Relaxed structures: amorphous Hf54Zr46 oxynitride with 50% N

A learned potential made each cell by melting and quenching, and DFT then relaxed it at 0 K.

A cell of the glass, with its volume free (Hf22N32O32Zr18), relaxed in r2SCAN+rVV10:
104
Lattice="11.1023 0 0 0 11.1023 0 0 0 11.1023" pbc="T T T"
N 7.07 8.631 0.03
N 8.463 5.515 0.171
Hf 10.574 10.052 0.165
N 3.736 7.437 0.478
O 8.509 10.831 0.496
N 10.825 1.164 0.593
Hf 4.598 3.836 0.634
Zr 1.936 0.978 0.732
N 4.212 1.856 0.822
N 7.598 2.645 0.883
Zr 5.937 7.241 0.906
Hf 2.445 6 1.213
Zr 9.855 6.894 1.405
O 5.913 5.135 1.642
O 3.322 10.476 1.613
O 6.302 0.186 1.739
Hf 9.067 1.43 1.658
O 9.768 9.041 1.887
O 0.846 6.886 2.103
Hf 7.528 9.563 2.061
Hf 7.937 4.349 2.211
O 7.791 7.317 2.19
N 3.391 4.461 2.339
O 5.598 8.734 2.446
Zr 4.497 0.694 2.563
N 2.193 1.364 2.904
N 9.507 5.465 2.854
O 8.85 0.116 3.199
N 9.235 2.808 3.24
O 0.922 9.537 3.338
O 3.516 7 3.402
Hf 4.917 5.379 3.656
O 4.819 2.27 3.926
Zr 2.735 3.084 3.881
O 6.996 4.952 3.916
Hf 1.405 7.624 3.916
Hf 10.071 9.583 3.94
Zr 8.162 6.847 4.212
N 7.857 9.085 4.161
Hf 10.3 4.264 4.33
N 10.363 7.546 4.258
Hf 4.642 8.648 4.298
O 4.373 10.773 4.396
O 1.148 4.165 4.537
Zr 1.915 10.993 4.606
O 5.792 6.948 4.77
Hf 9.395 1.352 4.903
O 2.707 8.97 4.876
N 11.007 0.221 4.999
O 3.924 4.557 5.129
O 2.754 1.709 5.628
Zr 4.876 1.254 5.791
O 9.541 5.471 5.766
N 1.452 6.904 5.903
O 9.716 3.027 5.975
O 9.826 9.198 6.145
O 7.967 7.394 6.186
Hf 7.742 9.588 6.176
Zr 10.494 7.256 6.374
N 4.828 8.747 6.455
N 6.271 11.058 6.486
N 8.831 0.311 6.612
Hf 2.728 5.324 6.684
O 6.129 2.711 6.778
N 1.859 10.559 6.816
Hf 6.031 7.201 6.893
Zr 2.497 8.618 7.051
Hf 10.9 10.593 7.214
N 4.598 5.853 7.541
Zr 9.384 4.354 7.632
O 0.25 1.406 7.726
Hf 7.476 1.36 7.681
N 2.734 3.573 7.725
O 4.167 0.794 7.77
Hf 2.303 1.547 7.793
O 0.452 8.577 7.911
Hf 5.547 4.09 8.104
N 7.419 5.013 8.322
N 9.858 6.323 8.306
N 7.094 8.639 8.252
Zr 5.217 10.128 8.26
N 2.032 6.192 8.51
N 8.762 2.563 8.895
N 3.608 8.693 8.909
O 10.9 3.868 9.014
N 6.861 0.236 9.229
O 10.025 10.785 9.297
Zr 0.227 7.118 9.417
Hf 1.765 4.19 9.482
Zr 3.868 6.671 9.472
Hf 10.694 1.824 9.58
Zr 8.054 6.78 9.606
Hf 8.061 9.781 9.755
N 1.733 2.069 9.901
N 5.762 3.156 9.926
O 5.897 6.412 10.07
Zr 7.757 3.744 10.243
O 4.647 10.76 10.276
N 9.783 8.179 10.452
N 3.295 4.889 10.675
Zr 5.956 1.13 10.949
N 1.428 10.167 10.932
O 0.756 5.805 10.957
Zr 3.327 9.409 10.976

A cell of the glass, with its volume free (Hf20N30O31Zr18), relaxed in r2SCAN+rVV10:
99
Lattice="10.7681 0 0 0 10.7681 0 0 0 10.7681" pbc="T T T"
N 10.226 3.857 0.015
Hf 2.273 0.479 0.337
Zr 10.228 1.883 0.682
N 4.725 4.388 0.691
Hf 8.435 8.388 0.712
O 2.413 2.692 0.804
Hf 0.738 8.071 0.979
Zr 6.403 2.831 1.223
Zr 5.517 10.246 1.248
Zr 9.114 5.184 1.378
Zr 3.736 6.792 1.712
O 0.93 0.797 1.794
O 3.539 0.113 1.867
N 9.851 9.068 2.041
O 8.031 6.84 2.154
O 7.156 9.236 2.164
Hf 3.398 3.553 2.447
O 7.739 3.999 2.413
N 2.151 8.056 2.354
O 6.706 0.891 2.482
N 4.769 8.598 2.537
O 9.439 1.412 2.566
N 10.512 5.586 2.751
N 5.257 2.983 3.138
N 2.781 5.396 3.147
N 5.326 6.031 3.155
Hf 8.522 10.397 3.154
Hf 6.487 7.721 3.405
Hf 3.087 9.481 3.377
N 1.873 2.873 3.648
Hf 0.452 1.426 3.72
Hf 9.53 7.118 3.859
Hf 6.515 4.57 3.98
Zr 1.077 4.699 4.174
O 1.883 0.131 4.447
Hf 5.985 1.491 4.423
N 8.144 8.64 4.411
Hf 3.894 6.359 4.746
O 4.586 10.719 4.67
O 9.833 0.264 4.879
O 10.19 3.103 4.905
N 7.879 5.93 4.899
O 10.727 8.428 4.928
O 2.818 8.158 5.08
N 7.399 3.04 5.347
O 5.507 7.811 5.294
N 7.305 0.184 5.407
O 10.532 5.997 5.432
N 5.049 4.937 5.84
N 2.252 5.647 5.941
Zr 2.997 0.827 5.997
Zr 9.14 4.653 6.046
Zr 9.125 9.314 6.055
Zr 8.84 1.66 6.19
O 4.854 2.007 6.225
Hf 1.249 7.485 6.191
Zr 5.83 9.722 6.227
O 2.341 2.691 6.629
Zr 6.427 6.509 6.745
Zr 6.199 3.309 7.115
Hf 3.315 4.372 7.092
O 1.283 0.404 7.243
O 3.983 10.333 7.183
N 7.605 8.141 7.361
O 10.364 8.273 7.418
N 9.99 3 7.539
O 9.337 0.039 7.577
N 7.677 5.012 7.765
O 1.994 8.27 7.922
N 7.494 2.076 8.113
N 6.401 10.35 8.119
Hf 0.988 2.211 8.223
O 10.406 5.68 8.228
N 4.948 7.065 8.206
N 4.828 4.099 8.593
Zr 9.085 7.158 8.675
Zr 0.461 9.836 8.673
O 2.041 3.994 8.885
Hf 4.75 0.466 8.954
Zr 8.646 3.515 9.093
Hf 8.072 0.254 9.222
O 2.893 1.406 9.207
Zr 6.157 8.516 9.221
Hf 3.168 7.981 9.517
O 9.412 9.174 9.659
N 0.283 0.982 9.8
Zr 0.685 5.361 9.941
Hf 5.777 5.485 9.928
O 7.415 7.033 10.01
Hf 3.763 3.153 10.13
N 4.37 9.655 10.095
N 1.596 9.373 10.371
O 7.329 4.327 10.616
N 7.115 9.818 10.623
N 5.214 1.624 10.681
O 8.325 1.781 10.66
N 2.17 6.595 10.718
N 9.978 6.768 10.745
O 4.898 7.154 10.765

A cell of the glass, with its volume free (Hf20N30O29Zr17), relaxed in r2SCAN+rVV10:
96
Lattice="10.6994 0 0 0 10.6994 0 0 0 10.6994" pbc="T T T"
O 9.095 8.137 0.282
Hf 0.186 9.154 0.326
Zr 0.602 1.602 0.351
N 7.808 2.488 0.418
Zr 5.661 9.873 0.487
N 4.737 4.128 0.584
Hf 5.781 2.238 0.736
N 4.276 0.726 0.876
N 10.198 2.907 1.348
N 3.929 8.61 1.267
O 8.932 5.285 1.384
N 1.572 5.356 1.495
Hf 7.931 7.024 1.615
O 1.995 1.499 1.868
O 6.662 8.695 1.89
N 1.174 9.418 2.096
N 6.65 0.627 2.154
Hf 3.075 10.369 2.226
Zr 2.037 7.357 2.292
Hf 8.51 1.95 2.42
Hf 10.659 4.515 2.483
Hf 4.987 4.668 2.572
N 6.604 3.268 2.85
O 9.59 0.195 2.857
N 6.443 6.108 2.868
O 3.727 6.279 2.947
Zr 5.112 7.822 2.991
O 8.894 8.035 3.054
Zr 7.781 9.858 3.446
Zr 2.405 2.466 3.594
O 4.043 0.704 3.795
O 3.342 8.743 3.836
N 9.197 3.178 3.947
O 4.22 3.335 3.919
N 1.23 3.932 3.931
Hf 5.832 1.73 4.044
O 9.837 5.607 4.033
Hf 0.39 9.915 4.021
Zr 7.757 4.702 4.126
O 0.908 7.785 4.147
O 1.543 0.849 4.454
O 6.292 8.669 4.459
N 7.59 0.897 4.655
Zr 9.515 7.352 5.026
N 9.426 9.459 5.199
N 7.715 6.376 5.537
Hf 0.628 4.795 5.636
Zr 8.805 2.219 5.731
Zr 3.399 0.327 5.845
O 2.143 6.058 5.833
Hf 2.78 7.968 5.813
O 1.637 9.657 5.909
N 7.379 3.678 5.993
O 5.183 1.416 6.277
Zr 6.192 7.616 6.269
O 4.416 6.696 6.384
N 4.434 9.416 6.461
O 2.144 3.608 6.551
N 10.193 6.335 6.741
O 10.147 3.553 6.829
Hf 8.935 10.091 7.031
O 10.539 0.753 7.284
Hf 8.369 5.254 7.281
Hf 3.24 5.328 7.491
N 7.266 8.953 7.451
N 7.791 1.075 7.567
Hf 6.213 2.809 7.636
N 2.545 0.969 7.678
Zr 5.813 10.426 7.804
N 2.06 7.997 7.93
Hf 1.215 10.002 7.936
Zr 1.085 2.654 7.96
N 4.764 4.152 8.031
O 6.842 6.474 8.043
O 10.006 8.942 8.453
Hf 0.46 6.719 8.611
N 1.422 4.907 8.724
N 7.491 3.974 8.887
O 9.24 6.043 9.209
Zr 7.979 7.904 9.248
N 4.543 9.683 9.341
N 5.677 1.532 9.361
O 10.101 2.517 9.4
N 3.826 6.227 9.489
Hf 3.479 0.843 9.606
Hf 8.213 1.122 9.645
Zr 5.687 5.263 9.567
Hf 3.132 8.157 9.809
O 2.141 2.589 9.949
O 7.335 9.943 9.876
N 1.709 10.33 9.995
Zr 9.018 4.04 10.37
Zr 2.571 4.779 10.535
O 6.748 6.93 10.564
N 1.298 7.474 10.628
O 9.774 0.254 10.688

A cell of the glass, with its volume free (Hf22N32O32Zr18), relaxed in r2SCAN+rVV10:
104
Lattice="11.0416 0 0 0 11.0416 0 0 0 11.0416" pbc="T T T"
N 0.087 8.664 0.005
O 9.068 3.225 0.236
N 2.706 6.244 0.241
Zr 3.843 10.436 0.545
O 1.672 10.678 0.704
N 8.511 10.934 0.709
Zr 4.714 5.64 0.95
O 5.583 8.905 0.96
N 1.044 3.3 1.132
Hf 7.17 3.689 1.14
N 3.496 1.38 1.155
Hf 1.752 7.972 1.198
O 4.82 3.705 1.368
Zr 10.613 10.371 1.411
O 6.768 5.675 1.563
Hf 10.336 4.485 1.701
O 6.445 1.916 1.851
O 3.26 9.108 2.171
O 9.631 6.333 2.391
Hf 7.608 0.299 2.489
O 8.6 4.001 2.648
O 4.182 6.522 2.616
O 0.132 0.873 2.733
O 1.425 6.569 2.703
N 0.642 9.017 2.713
Hf 4.487 2.158 2.769
Hf 5.138 8.379 2.9
Hf 1.426 2.436 3.227
N 9.123 10.035 3.352
O 8.652 1.597 3.546
Zr 7.898 5.891 3.494
N 6.277 10.119 3.48
N 0.444 4.296 3.574
N 3.266 3.509 3.672
Zr 10.838 7.486 3.692
O 6.419 4.351 4.045
Hf 2.542 5.361 4.004
O 6.57 7.447 4.011
Zr 2.276 9.61 4.013
N 3.043 0.549 4.117
O 5.544 1.786 4.485
Hf 10.137 0.571 4.621
Hf 7.913 3.109 4.71
N 4.132 8.793 4.724
Zr 7.832 9.187 4.666
O 8.984 7.404 4.764
N 8.982 4.801 5.145
O 4.297 5.715 5.095
Zr 4.991 10.889 5.128
N 0.616 2.076 5.175
O 0.784 10.483 5.212
Zr 4.965 3.718 5.526
Hf 11.006 3.973 5.545
N 0.939 7.786 5.459
O 9.099 1.789 5.978
N 1.864 4.859 5.985
Zr 4.93 7.34 6.043
O 9.331 10.073 6.073
Zr 2.148 0.859 6.213
N 6.767 3.008 6.423
N 6.742 10.575 6.391
O 3.352 2.52 6.523
Zr 8.803 6.249 6.74
Zr 0.089 9.242 6.792
N 3.735 10.73 6.79
N 6.916 7.403 6.918
Zr 1.218 6.428 7.077
Hf 7.63 1.271 7.288
O 3.491 7.326 7.412
N 10.573 5.205 7.455
N 4.85 4.639 7.551
N 9.7 7.989 7.723
Zr 7.923 9.308 7.76
O 0.942 10.812 7.784
Hf 3.061 3.887 7.944
Hf 6.569 3.833 8.354
O 5.75 1.726 8.481
O 1.136 8.176 8.545
Zr 4.905 10.846 8.461
N 7.996 5.377 8.551
O 8.578 2.602 8.674
O 2.15 5.564 8.784
N 5.876 9.042 8.883
N 8.122 10.968 8.935
Hf 6.701 7 9.04
Hf 9.813 4.225 9.161
O 0.499 3.171 9.387
Hf 3.304 7.187 9.435
O 3.019 0.153 9.631
Hf 1.242 10.011 9.703
Hf 10.087 7.437 9.806
N 3.083 3.136 9.899
N 8.137 8.045 10.011
O 5.065 6.47 10.087
Hf 9.095 1.223 10.25
N 10.938 0.518 10.398
N 6.33 3.63 10.367
O 2.875 8.8 10.527
N 5.486 0.213 10.634
Hf 4.846 2.25 10.631
Hf 1.545 4.667 10.625
N 10.623 5.527 10.683
Zr 6.957 9.762 10.682
Zr 1.654 1.733 10.903

A cell of the glass, with its volume free (Hf20N30O31Zr18), relaxed in r2SCAN+rVV10:
99
Lattice="10.8733 0 0 0 10.8733 0 0 0 10.8733" pbc="T T T"
N 4.341 1.338 0.389
Zr 4.765 6.061 0.432
O 1.135 9.353 0.513
Zr 2.714 2.804 0.569
Hf 0.635 0.526 0.743
O 6.436 7.287 0.838
N 4.403 9.52 0.93
Zr 8.44 10.683 1.01
Zr 5.762 2.8 1.146
Zr 8.808 3.155 1.124
Hf 0.169 5.443 1.17
Zr 2.699 8.287 1.427
O 10.303 1.985 1.62
O 9.332 6.657 1.637
Hf 10.403 8.418 1.604
N 1.786 4.257 1.864
O 7.166 4.313 1.92
N 10.221 10.449 2.042
Hf 3.873 0.294 2.238
N 1.918 1.357 2.154
O 7.501 1.531 2.151
N 1.145 6.966 2.162
Zr 5.796 8.54 2.346
O 7.689 9.489 2.501
N 9.92 4.277 2.611
N 4.123 6.979 2.565
N 4.858 2.122 2.964
Hf 0.561 2.868 3.13
N 2.561 9.712 3.118
Hf 8.378 5.581 3.246
Hf 2.507 5.695 3.264
N 6.926 7.205 3.55
N 5.245 10.252 3.602
N 10.375 8.791 3.83
Hf 0.757 10.439 3.821
Hf 6.587 1.022 3.963
O 4.218 4.811 4.233
Zr 8.339 8.64 4.35
Hf 3.873 2.898 4.612
N 0.014 1.351 4.736
N 1.818 3.601 4.714
O 7.207 4.862 4.837
Zr 5.594 6.26 4.783
N 9.352 6.589 4.865
Zr 3.629 9.379 4.933
O 1.699 6.292 5.021
O 8.105 2.201 5.112
N 7.748 10.486 5.278
Hf 0.242 7.661 5.444
O 5.603 2.107 5.486
O 3.003 1.017 5.554
O 4.176 7.531 5.616
N 1.584 9.412 5.707
Zr 9.262 0.853 6.108
Hf 1.357 2.097 6.191
N 6.696 7.798 6.323
O 4.845 10.242 6.354
Zr 7.231 3.526 6.47
Hf 1.975 4.926 6.632
O 9.552 8.485 6.594
Hf 8.337 6.655 6.664
O 5.684 5.296 6.801
N 3.352 3.202 7.012
Hf 6.708 9.758 6.968
Zr 4.514 1.417 7.213
O 8.605 4.763 7.352
O 0.595 6.412 7.396
N 0.386 0.726 7.539
N 0.527 3.674 7.621
Hf 1.92 10.095 7.647
O 8.761 2.19 7.67
Hf 4.888 7.27 7.692
N 3.246 5.858 7.963
O 8.405 10.495 7.985
N 6.049 2.806 8.066
O 3.292 8.54 8.15
O 5.935 0.33 8.323
Zr 4.729 4.355 8.541
O 3.365 0.329 8.604
Zr 10.209 5.243 8.659
N 8.889 7.045 8.695
O 0.794 8.882 8.743
O 6.018 8.74 8.832
Zr 9.668 9.03 8.769
Hf 10.721 2.149 8.948
Hf 2.029 7.14 9.039
Zr 7.454 1.436 9.106
N 5.766 6.124 9.34
Zr 7.232 7.508 9.925
O 0.493 6.19 10.129
Hf 4.826 10.598 10.108
N 1.372 1.952 10.242
O 9.44 1.049 10.25
O 9.882 4.009 10.347
O 6.775 0.062 10.632
O 7.277 2.773 10.617
N 3.177 7.046 10.681
N 9 8.966 10.737
N 4.43 4.049 10.834

A cell of the glass, with its volume free (Hf20N30O29Zr17), relaxed in r2SCAN+rVV10:
96
Lattice="10.676 0 0 0 10.676 0 0 0 10.676" pbc="T T T"
O 8.578 3.602 0.124
O 5.417 3.622 0.186
O 3.316 4.89 0.49
N 1.32 6.649 0.544
O 4.891 10.489 0.484
Hf 7.014 2.573 0.742
Zr 5.791 8.716 0.797
N 0.654 3.546 0.897
O 10.626 0.623 0.983
O 9.26 6.151 0.997
O 10.373 8.723 1.006
N 2.816 1.422 1.185
Zr 3.223 6.782 1.449
N 7.777 8.556 1.517
O 2.619 8.885 1.455
Zr 3.788 3.147 1.576
N 7.54 0.835 1.66
Hf 9.52 4.116 1.917
Hf 9.101 10.265 1.962
Hf 0.951 1.875 2.147
Hf 7.297 6.449 2.116
N 5.292 7.097 2.198
Zr 0.171 7.046 2.258
O 5.587 2.523 2.512
Hf 3.498 10.421 2.474
N 7.51 4.386 2.571
O 5.449 9.603 2.762
O 9.956 2.503 3.179
N 2.529 3.282 3.299
N 2.082 6.5 3.297
Hf 6.516 0.678 3.412
N 10.3 5.335 3.366
O 1.78 0.483 3.474
O 10.613 8.418 3.779
O 8.11 7.038 3.869
N 8.613 10.663 3.93
Zr 6.183 3.913 4.083
N 4.427 0.877 4.214
Hf 5.028 7.864 4.206
O 3.35 8.974 4.174
Zr 1.402 4.813 4.279
O 5.448 5.838 4.517
Hf 2.587 1.768 4.828
O 7.176 2.177 4.814
Zr 1.654 8.026 4.876
Zr 8.409 8.899 4.981
Zr 9.412 1.684 5.094
Zr 9.184 5.642 5.138
N 6.353 8.98 5.365
O 10.079 3.82 5.612
O 7.398 4.685 5.703
N 0.591 1.421 5.878
N 0.641 6.226 5.917
O 5.043 3.621 5.986
O 2.198 3.721 6.136
Zr 4.957 0.095 6.175
N 3.618 6.999 6.241
O 8.823 7.307 6.282
N 0.817 8.997 6.438
Hf 5.366 5.612 6.638
N 3.12 0.908 6.691
Hf 7.024 2.979 7.001
N 8.546 9.897 6.969
N 8.864 2.123 7.233
Hf 2.288 5.744 7.155
Hf 1.351 0.013 7.265
N 5.63 1.555 7.395
Hf 0.175 3.005 7.423
Hf 3.757 2.845 7.608
Hf 10.481 7.629 7.581
Hf 7.132 8.404 7.729
N 5.215 9.59 7.953
N 3.969 4.893 8.135
N 5.743 6.972 8.098
Hf 3.93 8.052 8.326
N 6.75 4.457 8.377
Zr 8.85 0.429 8.518
O 0.169 1.128 8.625
N 1.658 7.071 8.585
O 10.262 4.612 8.726
N 8.705 7.026 8.7
N 1.86 3.169 8.753
N 2.361 10.082 9.146
O 10.286 9.084 9.207
Zr 5.453 0.48 9.275
O 3.944 1.832 9.398
Hf 8.34 5.14 9.399
O 7.25 1.429 9.646
O 7.384 9.35 9.596
Zr 5.16 5.447 9.758
Zr 1.998 1.344 9.91
Zr 1.284 4.784 10.133
N 4.241 7.471 10.288
Zr 1.394 8.599 10.288
Hf 8.839 8.037 10.452
O 6.956 6.243 10.674
